Relaxed structures: Ca(OH)2 on BiBrTe

In the stack, the two sheets are strained by up to about 3% to share a cell.

The stack (Bi3Br3Ca4H8O8Te3), relaxed in r2SCAN+rVV10:
29
Lattice="7.29 0 0 3.645 6.3133 0 0 0 24.2948" pbc="T T F"
Br 6.075 2.107 6.957
Br 9.718 4.208 6.957
Br 6.075 6.311 6.957
Bi 7.288 0.001 8.833
Bi 3.642 2.101 8.835
Bi 7.295 4.211 8.823
Te 8.496 2.111 10.624
Te 4.872 4.206 10.607
Te 8.501 6.309 10.631
H 2.138 1.217 13.112
H 5.78 1.227 13.106
H 3.946 4.38 13.122
H 7.599 4.378 13.098
O 2.139 1.217 14.076
O 5.782 1.228 14.07
O 3.947 4.381 14.085
O 7.6 4.378 14.062
Ca 0.31 0.171 15.195
Ca 3.956 0.17 15.194
Ca 2.132 3.326 15.195
Ca 5.777 3.328 15.194
O 3.956 2.274 16.311
O 7.6 2.275 16.31
O 5.779 5.431 16.311
O 9.422 5.431 16.311
H 3.955 2.274 17.274
H 7.599 2.274 17.274
H 5.777 5.431 17.274
H 9.422 5.431 17.274
